Relaxed structures from a DFT study of interstitial H near the interface of amorphous Al2O3 on amorphous InGaZnO4

They can include metastable forms and reference structures, such as a clean host or a free molecule. Learned potentials proposed many of the starting structures, and made any amorphous part.

A periodic cell (Al52Ga20HIn20O158Zn20, charge +1), relaxed in r2SCAN:
271
Lattice="11 0 0 0 11 0 0 0 25.6374" pbc="T T T"
Ga 8.372 3.753 0.208
O 7.608 9.472 0.213
O 0.298 9.902 0.265
In 2.594 3.946 0.521
O 5.728 7.144 0.647
Zn 3.555 0.525 0.712
Zn 6.881 0.176 0.772
Ga 5.712 5.26 1.116
O 8.983 5.333 1.06
In 3.597 7.501 1.095
O 1.404 7.692 1.127
In 9.433 9.078 1.125
O 5.829 3.196 1.186
In 10.968 6.116 1.179
O 3.856 5.378 1.321
O 3.058 2.192 1.638
O 9.048 2.672 1.571
Zn 10.959 2.871 1.631
O 3.36 9.768 1.581
O 0.379 0.955 1.76
Zn 1.49 9.611 1.869
O 0.929 4.432 2.179
O 5.726 0.279 2.324
O 8.799 10.568 2.533
Ga 5.806 2.095 2.596
O 9.661 7.503 2.554
O 6.414 5.528 2.886
Zn 8.46 5.754 2.928
Ga 10.388 0.285 3.149
O 4.346 7.681 3.1
Ga 2.854 2.002 3.443
Zn 8.851 2.833 3.494
O 0.409 9.691 3.501
In 4.311 9.86 3.487
O 1.098 6.688 3.683
O 7.172 2.011 3.828
O 4.604 2.658 3.906
Zn 5.008 4.679 4.018
Ga 1.344 4.841 3.971
Ga 10.766 7.926 3.987
O 2.906 0.318 4.114
O 9.333 4.516 4.24
Zn 2.918 7.092 4.295
In 6.085 7.322 4.32
In 7.47 10.911 4.279
O 1.637 2.972 4.364
O 6.088 9.393 4.439
O 10.077 1.438 4.536
O 3.211 5.157 4.567
Zn 1.626 10.146 5.031
O 7.961 6.898 5.056
O 3.007 8.815 5.138
Ga 5.709 2.385 5.538
O 6.187 4.185 5.544
Zn 0.099 2.883 5.645
O 8.826 10.077 5.652
O 10.707 8.082 5.777
O 0.826 4.862 5.875
O 6.634 0.901 6.03
In 8.291 4.971 5.967
O 5.068 6.79 6.116
In 2.768 4.009 6.368
O 4.113 2.29 6.575
In 9.826 0.502 6.744
Zn 0.315 6.487 6.747
In 8.733 8.214 6.684
O 0.895 10.711 6.74
In 3.925 8.271 6.958
Zn 2.726 0.879 7.101
O 9.705 2.61 7.071
O 1.474 2.497 7.172
O 4.182 10.366 7.347
Zn 5.643 5.359 7.372
O 9.437 6.234 7.392
O 1.805 7.61 7.599
O 7.422 4.429 7.803
O 7.016 8.786 7.81
In 6.388 10.813 7.761
Ga 0.845 9.21 7.855
O 3.974 4.486 8.02
O 8.429 0.398 8.373
In 8.048 2.559 8.536
Ga 4.359 2.693 8.533
O 10.136 8.896 8.475
O 6.029 1.884 8.639
In 0.23 3.061 8.778
Zn 8.524 5.525 9.023
O 3.299 1.15 9.102
O 4.202 8.29 9.083
Ga 3.86 10.182 9.248
O 5.917 6.08 9.269
O 1.94 9.72 9.333
O 10.913 1.073 9.396
Zn 2.238 7.56 9.579
O 9.445 3.842 9.654
In 6.307 8.12 9.657
O 5.65 10.403 9.905
Zn 1.607 0.51 10.023
O 1.657 3.905 10.016
Ga 9.974 7.924 10.067
O 8.302 7.077 10.218
Ga 4.671 5.262 10.318
In 9.344 0.183 10.387
O 4.506 3.392 10.383
O 0.462 6.927 10.389
Zn 5.987 1.379 10.557
O 7.924 1.717 10.654
O 3.173 6.365 10.771
Ga 2.844 3.002 11.186
O 9.732 9.357 11.265
O 2.131 1.384 11.631
In 1.185 5.327 11.606
In 9.15 3.028 11.696
O 3.402 9.339 11.778
O 5.407 5.899 12.008
Zn 7.489 6.345 11.961
Ga 4.214 7.485 11.956
O 5.91 8.438 11.974
O 5.168 1.218 12.263
O 10.976 3.628 12.3
Zn 5.057 10.307 12.267
O 10.054 1 12.471
O 8.118 4.639 12.46
O 2.792 4.186 12.575
Ga 0.855 1.261 12.917
Ga 9.799 8.931 13.065
O 8.307 7.764 13.243
Ga 2.291 9.13 13.263
Zn 4.345 4.859 13.408
O 0.545 8.283 13.388
O 3.243 7.371 13.491
O 0.541 5.611 13.633
Ga 5.943 2.014 13.679
O 7.805 2.198 13.752
Ga 6.688 8.451 13.778
O 1.486 10.759 13.818
O 5.866 3.819 14.025
Al 0.036 3.99 14.092
Al 7.723 4.083 14.082
O 6.276 10.209 14.052
O 0.73 2.348 14.369
O 9.508 9.993 14.538
Al 0.646 6.997 14.618
In 9.335 1.112 14.749
O 9.4 3.813 14.875
O 7.443 5.598 15.063
O 3.072 9.259 15.084
O 5.725 7.625 15.23
O 4.112 5.706 15.32
Al 3.623 7.531 15.3
O 5.339 1.458 15.379
O 10.209 7.277 15.585
Al 1.885 10.472 15.552
O 1.964 6.781 15.726
Al 6.207 10.939 15.656
O 3.043 3.385 15.77
Al 5.802 5.727 15.834
O 0.666 4.254 16.011
Al 2.45 5.051 16.044
Al 8.655 6.516 16.021
Al 9.817 9.018 16.008
Al 1.37 2.509 16.071
O 7.851 0.333 16.219
O 2.207 0.99 16.294
O 8.182 8.272 16.335
Al 4.59 2.782 16.369
O 0.442 9.718 16.356
O 10.494 1.887 16.564
Al 9.775 3.593 16.69
O 5.717 4.133 16.784
O 5.538 9.774 16.793
Al 6.512 8.238 16.926
O 8.929 5.19 17.201
O 8.047 2.852 17.262
O 3.955 7.69 17.268
O 6.636 6.41 17.39
Al 7.26 4.381 17.623
O 2.73 10.2 17.747
Al 7.893 1.183 17.768
O 2.513 5.219 17.823
Al 4.181 9.336 17.827
O 4.271 1.953 17.887
Al 2.622 1.065 18.127
O 1.535 2.604 18.055
Al 0.987 9.626 18.063
Al 2.728 6.891 18.297
O 10.316 3.556 18.513
O 1.375 7.975 18.508
O 6.474 0.556 18.646
Al 10.864 1.817 18.604
Al 1.163 4.325 18.642
O 10.194 9.132 18.57
O 6.77 8.532 18.708
O 0.849 0.246 18.84
O 9.284 0.866 18.816
O 0.136 5.775 18.905
Al 7.222 6.823 19.149
Al 9.468 5.085 19.228
O 7.486 4.771 19.345
Al 10.719 7.477 19.252
Al 5.09 1.532 19.412
O 8.96 6.871 19.355
O 4.564 9.371 19.622
Al 9.472 10.321 19.657
Al 6.383 9.987 19.769
O 3.354 0.921 19.883
O 3.477 6.761 19.912
O 1.893 4.275 20.343
O 5.987 2.826 20.398
O 5.969 6.42 20.356
O 0.405 1.965 20.474
O 7.982 10.204 20.526
Al 0.96 0.246 20.723
Al 4.845 7.788 20.719
Al 6.187 4.659 20.779
O 2.061 9.805 20.85
O 5.566 0.359 20.888
Al 3.749 10.489 20.944
O 9.8 4.755 20.969
Al 2.999 5.492 21.035
O 0.189 7.529 20.962
O 10.424 10.425 21.096
H 8.974 1.844 21.494
Al 1.304 3.042 21.485
O 6.193 8.789 21.457
O 4.414 4.569 21.614
Al 6.466 1.679 21.716
Al 0.17 5.853 21.764
Al 1.707 8.215 21.767
O 3.636 8.295 21.998
O 8.267 1.989 22.146
O 1.907 6.327 22.142
Al 7.594 9.561 22.119
O 7.226 4.869 22.318
O 1.001 0.49 22.548
O 2.704 2.47 22.492
Al 8.987 4.637 22.528
O 0.5 4.071 22.643
O 3.878 10.955 22.768
Al 4.156 3.384 22.918
Al 10.643 10.22 22.868
O 9.867 6.149 22.997
O 9.065 9.083 22.963
O 7.028 0.019 23.133
O 5.66 2.422 23.096
Al 2.47 0.877 23.328
O 0.788 8.856 23.281
O 5.002 6.407 23.566
Al 4.136 7.881 23.629
Al 6.549 5.742 23.744
Al 8.388 1.146 23.828
Al 9.281 7.543 23.813
Al 5.317 10.778 23.793
O 9.303 3.814 24.131
O 9.938 0.396 24.165
O 7.585 7.148 24.187
Al 0.102 3.908 24.326
O 5.36 9.08 24.269
O 4.073 3.453 24.678
O 2.836 8.031 24.766
O 2.148 0.545 24.986
Al 5.731 2.651 25.043
Al 1.06 8.391 25.032
O 7.512 1.933 25.125
O 6.676 4.57 25.098
O 5.2 0.807 25.227
O 1.017 5.101 25.228
Al 6.577 8.203 25.225
O 0.467 2.515 25.308
O 10.269 7.684 25.26
Al 0.433 0.716 25.534

A periodic cell (Al52Ga20HIn20O158Zn20, net moment 1 μB), relaxed in r2SCAN:
271
Lattice="11 0 0 0 11 0 0 0 25.6374" pbc="T T T"
O 7.609 9.48 0.169
O 0.296 9.918 0.203
In 2.557 3.957 0.489
Ga 8.054 3.624 0.624
O 5.7 7.221 0.636
Zn 6.953 0.207 0.716
Zn 3.578 0.559 0.697
O 8.902 5.214 1.125
Ga 5.692 5.376 1.063
In 3.552 7.528 1.068
O 1.371 7.707 1.11
In 9.427 9.084 1.073
O 6.086 3.187 1.189
In 10.912 6.113 1.18
O 3.847 5.389 1.257
O 3.154 2.241 1.632
Zn 10.944 2.889 1.64
O 3.349 9.804 1.552
O 0.43 0.963 1.729
O 9.067 2.533 1.718
Zn 1.471 9.643 1.833
O 0.93 4.449 2.153
O 5.808 0.273 2.332
O 8.783 10.588 2.442
O 9.643 7.495 2.513
Ga 5.812 2.09 2.608
O 6.376 5.54 2.845
Zn 8.431 5.806 3.009
Ga 10.364 0.296 3.07
O 4.278 7.678 3.07
Ga 2.836 2.026 3.427
O 0.384 9.704 3.469
In 4.256 9.855 3.478
Zn 8.878 2.828 3.633
O 1.052 6.692 3.67
O 7.163 2.054 3.86
O 4.594 2.67 3.886
Zn 4.992 4.682 3.998
Ga 1.327 4.853 3.968
Ga 10.735 7.951 3.964
O 2.873 0.337 4.086
In 7.377 10.891 4.16
O 1.6 2.989 4.332
O 9.376 4.542 4.268
Zn 2.867 7.101 4.282
In 6.016 7.303 4.306
O 6.018 9.363 4.43
O 10.126 1.427 4.496
O 3.198 5.168 4.555
O 7.927 6.864 4.982
Zn 1.589 10.182 5.027
O 2.953 8.828 5.117
Ga 5.699 2.406 5.528
O 6.178 4.209 5.53
O 8.772 10.04 5.479
Zn 0.135 2.947 5.684
O 10.652 8.1 5.76
O 6.524 0.845 5.939
O 0.854 4.909 5.895
In 8.294 4.967 5.985
O 5.031 6.81 6.127
In 2.788 4.074 6.414
In 9.777 0.529 6.494
O 4.116 2.337 6.593
In 8.66 8.221 6.595
O 0.836 10.744 6.731
Zn 0.284 6.527 6.755
In 3.861 8.293 6.946
O 9.697 2.633 7.006
Zn 2.71 0.932 7.126
O 1.483 2.536 7.188
O 4.108 10.397 7.33
Zn 5.651 5.397 7.379
O 9.399 6.293 7.401
O 1.738 7.679 7.616
In 6.324 10.807 7.687
O 7.407 4.428 7.804
O 7.019 8.8 7.795
Ga 0.81 9.292 7.905
O 8.412 0.408 8.127
O 4.003 4.517 8.059
In 8.069 2.543 8.497
O 6.056 1.867 8.636
Ga 4.396 2.711 8.56
O 10.104 9.036 8.616
In 0.235 3.052 8.816
Zn 8.512 5.511 9.036
O 3.301 1.181 9.144
O 4.18 8.321 9.063
Ga 3.846 10.218 9.241
O 5.937 6.112 9.273
O 1.93 9.766 9.369
O 10.914 1.125 9.569
O 9.412 3.797 9.637
Zn 2.256 7.602 9.584
In 6.303 8.147 9.662
O 5.664 10.393 9.84
O 1.724 3.884 9.994
In 9.328 10.894 9.964
Zn 1.611 0.517 10.142
Ga 9.991 7.886 10.13
O 8.322 7.057 10.242
Ga 4.699 5.274 10.324
O 4.565 3.404 10.39
O 0.501 6.918 10.381
Zn 6.087 1.28 10.553
O 8.042 1.479 10.586
O 3.208 6.398 10.767
Ga 2.901 2.98 11.179
O 9.781 9.358 11.299
In 1.264 5.331 11.573
O 2.178 1.393 11.726
In 9.177 2.83 11.678
O 3.393 9.363 11.825
O 5.446 5.919 12.011
Zn 7.532 6.254 11.959
Ga 4.234 7.505 11.97
O 5.904 8.478 11.971
O 10.951 3.695 12.155
O 5.222 1.222 12.253
O 8.139 4.513 12.409
Zn 5.035 10.322 12.353
O 2.856 4.211 12.525
O 10.136 1.125 12.805
Ga 0.96 1.294 13.082
Ga 9.81 8.907 13.084
O 8.318 7.718 13.221
Ga 2.3 9.133 13.317
Zn 4.37 4.881 13.412
O 0.57 8.264 13.412
O 3.271 7.36 13.507
Ga 5.939 2.029 13.698
O 0.645 5.571 13.663
O 7.793 2.183 13.819
Ga 6.71 8.429 13.759
Al 0.003 3.98 13.896
O 1.52 10.76 13.928
O 5.879 3.834 14.028
Al 7.763 4.048 14.066
O 6.285 10.187 14.061
O 0.989 2.602 14.358
Al 0.687 6.967 14.635
O 9.493 9.918 14.567
In 9.319 1.047 14.795
O 9.488 3.861 14.845
O 7.477 5.564 15.046
O 3.119 9.241 15.109
O 5.76 7.603 15.222
O 4.148 5.697 15.333
Al 3.669 7.515 15.313
O 5.335 1.439 15.39
O 10.236 7.224 15.585
Al 1.945 10.441 15.662
Al 6.214 10.921 15.662
O 3.081 3.403 15.844
Al 5.84 5.677 15.828
O 2 6.775 15.75
Al 8.681 6.471 16.021
Al 9.841 8.961 16.021
Al 1.407 2.542 16.11
Al 2.51 5.064 16.101
O 7.857 0.28 16.238
O 2.233 1.009 16.313
Al 4.606 2.751 16.414
O 0.716 4.272 16.391
O 8.213 8.217 16.359
O 0.454 9.677 16.388
O 10.54 1.878 16.473
Al 9.847 3.586 16.674
O 5.749 4.091 16.788
O 5.556 9.75 16.79
Al 6.528 8.204 16.919
O 8.08 2.803 17.209
O 8.934 5.148 17.2
O 3.988 7.682 17.27
O 6.647 6.375 17.382
Al 7.295 4.316 17.619
O 2.722 10.174 17.699
Al 7.907 1.156 17.772
Al 4.195 9.329 17.817
O 4.286 1.918 17.926
O 2.626 5.237 17.868
O 1.547 2.557 18.117
Al 0.98 9.594 18.1
Al 2.626 1.051 18.155
Al 2.771 6.904 18.323
O 10.286 3.501 18.529
Al 1.144 4.346 18.458
O 1.395 7.956 18.546
O 6.49 0.533 18.64
O 10.198 9.098 18.602
Al 10.89 1.808 18.666
O 6.785 8.499 18.699
O 9.312 0.843 18.802
O 0.112 5.768 18.815
O 0.852 0.217 18.859
Al 7.221 6.788 19.14
Al 9.482 5.047 19.207
O 7.5 4.692 19.344
Al 10.711 7.438 19.255
O 8.951 6.824 19.369
Al 5.098 1.484 19.453
O 4.565 9.331 19.596
Al 9.476 10.306 19.669
Al 6.388 9.951 19.757
O 3.317 0.869 19.901
O 3.504 6.78 19.935
O 1.865 4.325 20.278
O 5.974 6.357 20.335
O 0.404 1.946 20.508
O 5.994 2.743 20.46
O 7.978 10.22 20.521
Al 0.977 0.227 20.735
Al 4.881 7.76 20.718
O 5.518 0.289 20.845
Al 6.184 4.584 20.759
O 2.038 9.766 20.829
O 9.86 4.74 20.949
Al 3.001 5.486 21.004
O 0.173 7.477 20.968
Al 3.748 10.417 20.959
O 10.422 10.429 21.11
H 8.952 1.807 21.388
Al 1.348 3.075 21.415
O 6.245 8.731 21.419
O 4.407 4.552 21.593
Al 6.48 1.519 21.804
Al 0.218 5.819 21.779
Al 1.69 8.21 21.753
O 3.667 8.373 21.972
O 8.292 1.967 22.081
O 1.953 6.366 22.137
Al 7.566 9.619 22.132
O 7.223 4.862 22.299
O 2.72 2.463 22.445
Al 8.972 4.626 22.439
O 1.024 0.454 22.553
O 0.652 4.128 22.627
O 3.869 10.963 22.78
Al 4.16 3.375 22.898
Al 10.618 10.255 22.886
O 6.865 0.041 22.997
O 9.864 6.084 23.032
O 9.045 9.126 22.996
O 5.671 2.448 23.101
Al 2.48 0.897 23.309
O 0.743 8.841 23.264
O 4.992 6.442 23.512
Al 4.121 7.912 23.603
Al 6.532 5.762 23.698
Al 9.275 7.542 23.774
Al 5.304 10.79 23.802
Al 8.838 1.826 23.859
O 9.397 3.56 23.858
O 10.023 0.551 24.174
O 7.574 7.156 24.159
Al 0.132 3.944 24.272
O 5.328 9.096 24.275
O 4.061 3.437 24.673
O 2.81 8.034 24.735
O 2.175 0.613 24.98
Al 5.752 2.674 24.979
Al 1.035 8.38 25.008
O 7.586 2.044 25.096
O 6.596 4.623 25.075
O 5.255 0.84 25.243
O 0.966 5.162 25.209
O 10.241 7.662 25.246
Al 6.571 8.23 25.186
O 0.499 2.584 25.32
Al 0.46 0.75 25.507

A periodic cell (Al52Ga20HIn20O158Zn20, charge -1), relaxed in r2SCAN:
271
Lattice="11 0 0 0 11 0 0 0 25.6374" pbc="T T T"
O 7.605 9.478 0.159
O 0.291 9.921 0.19
In 2.545 3.958 0.5
Ga 8.044 3.615 0.647
O 5.68 7.22 0.62
Zn 3.581 0.562 0.714
Zn 6.969 0.191 0.779
O 8.886 5.213 1.115
Ga 5.68 5.378 1.065
In 3.537 7.535 1.079
O 1.358 7.712 1.109
In 9.422 9.084 1.077
O 6.08 3.188 1.193
In 10.902 6.114 1.191
O 3.835 5.394 1.25
O 3.148 2.245 1.643
O 3.332 9.805 1.557
O 0.413 0.957 1.728
O 9.062 2.529 1.735
Zn 10.938 2.888 1.659
Zn 1.451 9.651 1.841
O 0.929 4.452 2.147
O 5.772 0.281 2.346
O 8.738 10.609 2.414
O 9.626 7.493 2.511
Ga 5.782 2.1 2.618
O 6.363 5.541 2.84
Zn 8.412 5.811 3.009
Ga 10.326 0.302 3.064
O 4.261 7.68 3.077
Ga 2.815 2.032 3.44
O 0.347 9.708 3.463
In 4.228 9.858 3.496
Zn 8.861 2.835 3.653
O 1.033 6.695 3.663
O 7.14 2.065 3.862
O 4.57 2.684 3.898
Zn 4.977 4.698 4.008
Ga 1.305 4.857 3.976
Ga 10.711 7.949 3.973
O 2.844 0.344 4.098
In 7.349 10.902 4.176
O 1.557 2.99 4.318
O 9.375 4.555 4.26
Zn 2.847 7.105 4.293
In 6.003 7.311 4.321
O 5.992 9.371 4.446
O 10.101 1.428 4.493
O 3.177 5.171 4.563
O 7.92 6.869 4.984
Zn 1.552 10.182 5.032
O 2.926 8.833 5.126
Ga 5.683 2.424 5.538
O 6.165 4.225 5.535
O 8.758 10.042 5.469
Zn 0.126 2.954 5.695
O 10.646 8.111 5.77
O 6.499 0.857 5.948
O 0.841 4.921 5.904
In 8.296 4.972 5.989
O 5.01 6.815 6.138
In 2.777 4.111 6.447
In 9.761 0.533 6.49
O 4.1 2.365 6.607
In 8.643 8.228 6.598
O 0.825 10.757 6.747
Zn 0.271 6.537 6.773
O 9.686 2.644 7.01
In 3.843 8.303 6.957
Zn 2.695 0.944 7.125
O 1.475 2.555 7.197
O 4.093 10.409 7.348
Zn 5.649 5.408 7.382
O 9.387 6.304 7.412
O 1.726 7.685 7.636
In 6.303 10.821 7.701
O 7.395 4.433 7.809
O 7.003 8.818 7.807
Ga 0.796 9.3 7.917
O 8.395 0.419 8.127
O 4.002 4.535 8.1
In 8.057 2.55 8.499
O 6.04 1.871 8.645
Ga 4.38 2.714 8.572
O 10.092 9.045 8.64
In 0.221 3.066 8.819
Zn 8.495 5.522 9.04
O 4.167 8.331 9.08
O 3.274 1.198 9.154
O 5.94 6.121 9.282
Ga 3.825 10.23 9.257
O 1.913 9.778 9.387
O 10.874 1.163 9.635
O 9.398 3.81 9.646
Zn 2.247 7.613 9.602
In 6.297 8.158 9.671
O 5.625 10.412 9.891
O 1.72 3.881 10.009
In 9.301 10.885 9.963
Zn 1.581 0.535 10.144
Ga 9.986 7.887 10.149
Ga 4.686 5.272 10.304
O 8.318 7.056 10.265
O 4.564 3.398 10.412
O 0.501 6.926 10.411
Zn 6.068 1.314 10.57
O 8.024 1.483 10.6
O 3.202 6.392 10.777
Ga 2.895 2.973 11.19
O 9.783 9.36 11.322
In 1.265 5.329 11.583
O 2.173 1.385 11.742
In 9.185 2.83 11.661
O 3.385 9.348 11.838
O 5.441 5.909 12.012
Zn 7.524 6.237 11.961
Ga 4.229 7.495 11.979
O 5.897 8.471 11.994
O 10.952 3.693 12.166
O 5.207 1.224 12.278
Zn 5.046 10.318 12.309
O 8.138 4.499 12.428
O 2.846 4.198 12.545
O 10.128 1.137 12.836
Ga 0.955 1.29 13.094
Ga 9.804 8.895 13.097
O 8.315 7.702 13.248
Ga 2.299 9.127 13.329
Zn 4.372 4.873 13.403
O 0.569 8.259 13.438
O 3.27 7.35 13.522
Ga 5.928 2.023 13.72
O 0.647 5.56 13.687
Ga 6.705 8.426 13.767
O 7.777 2.174 13.865
Al -0.001 3.97 13.904
O 1.516 10.755 13.943
O 5.872 3.831 14.053
Al 7.762 4.032 14.081
O 6.293 10.184 14.074
O 0.986 2.596 14.378
O 9.492 9.909 14.583
Al 0.689 6.959 14.652
In 9.313 1.038 14.81
O 9.491 3.853 14.864
O 7.477 5.547 15.066
O 3.112 9.232 15.127
O 5.758 7.591 15.236
O 4.143 5.687 15.346
Al 3.668 7.506 15.323
O 5.33 1.428 15.415
O 10.238 7.215 15.606
Al 1.938 10.434 15.671
Al 6.216 10.912 15.672
Al 5.836 5.66 15.833
O 1.999 6.768 15.771
O 3.078 3.392 15.864
Al 8.681 6.462 16.029
Al 9.839 8.951 16.033
Al 1.405 2.534 16.126
Al 2.513 5.056 16.113
O 7.857 0.269 16.258
O 2.226 0.998 16.331
Al 4.601 2.74 16.432
O 0.717 4.266 16.418
O 8.212 8.205 16.375
O 0.451 9.67 16.405
O 10.54 1.871 16.499
Al 9.846 3.58 16.688
O 5.742 4.08 16.808
O 5.554 9.741 16.8
Al 6.523 8.192 16.926
O 8.076 2.798 17.223
O 8.933 5.143 17.215
O 3.989 7.675 17.284
O 6.641 6.362 17.394
Al 7.291 4.314 17.628
O 2.72 10.166 17.719
Al 7.901 1.151 17.786
Al 4.194 9.322 17.827
O 4.278 1.909 17.945
O 2.629 5.23 17.882
O 1.546 2.551 18.134
Al 0.979 9.588 18.115
Al 2.619 1.042 18.172
Al 2.77 6.899 18.333
O 10.281 3.496 18.542
Al 1.141 4.342 18.463
O 1.392 7.948 18.555
O 10.196 9.094 18.618
O 6.484 0.526 18.651
Al 10.885 1.804 18.67
O 6.783 8.491 18.706
O 9.306 0.839 18.816
O 0.108 5.764 18.82
O 0.846 0.214 18.868
Al 7.217 6.781 19.147
Al 9.479 5.042 19.215
Al 10.707 7.432 19.262
O 7.498 4.684 19.355
O 8.947 6.818 19.379
Al 5.09 1.472 19.468
O 4.564 9.323 19.604
Al 9.473 10.304 19.682
Al 6.384 9.941 19.766
O 3.31 0.856 19.92
O 3.501 6.778 19.948
O 1.859 4.326 20.286
O 5.968 6.349 20.338
O 0.4 1.945 20.518
O 5.988 2.734 20.465
O 7.974 10.214 20.529
Al 0.975 0.228 20.745
Al 4.88 7.752 20.731
Al 6.178 4.575 20.765
O 2.025 9.759 20.828
O 5.514 0.278 20.855
O 9.86 4.736 20.955
Al 2.997 5.483 21.014
O 0.167 7.472 20.974
Al 3.741 10.397 20.979
O 10.417 10.434 21.121
H 8.943 1.803 21.39
Al 1.343 3.075 21.422
O 6.247 8.721 21.424
O 4.401 4.541 21.595
Al 6.475 1.511 21.813
Al 0.216 5.817 21.789
Al 1.679 8.211 21.759
O 3.664 8.398 21.971
O 8.283 1.962 22.083
O 1.954 6.372 22.142
Al 7.561 9.617 22.142
O 7.216 4.86 22.3
O 2.714 2.46 22.445
Al 8.964 4.631 22.44
O 1.028 0.447 22.561
O 0.659 4.136 22.634
O 3.868 10.966 22.794
Al 4.154 3.368 22.905
Al 10.613 10.257 22.897
O 6.86 0.038 23.002
O 9.855 6.088 23.029
O 9.041 9.124 22.999
O 5.664 2.442 23.105
Al 2.479 0.9 23.321
O 0.738 8.839 23.264
O 4.986 6.457 23.465
Al 4.114 7.924 23.604
Al 6.515 5.764 23.695
O 9.401 3.562 23.841
Al 9.265 7.541 23.781
Al 5.304 10.799 23.822
Al 8.835 1.834 23.862
O 10.017 0.555 24.169
O 7.562 7.154 24.155
Al 0.127 3.948 24.278
O 5.324 9.099 24.275
O 4.048 3.43 24.676
O 2.803 8.036 24.733
O 2.174 0.626 24.991
Al 5.751 2.679 24.988
Al 1.027 8.379 25.012
O 7.587 2.066 25.094
O 6.562 4.624 25.065
O 0.957 5.169 25.209
O 10.235 7.661 25.245
Al 6.564 8.231 25.187
O 5.261 0.844 25.259
O 0.483 2.586 25.324
Al 0.455 0.753 25.513
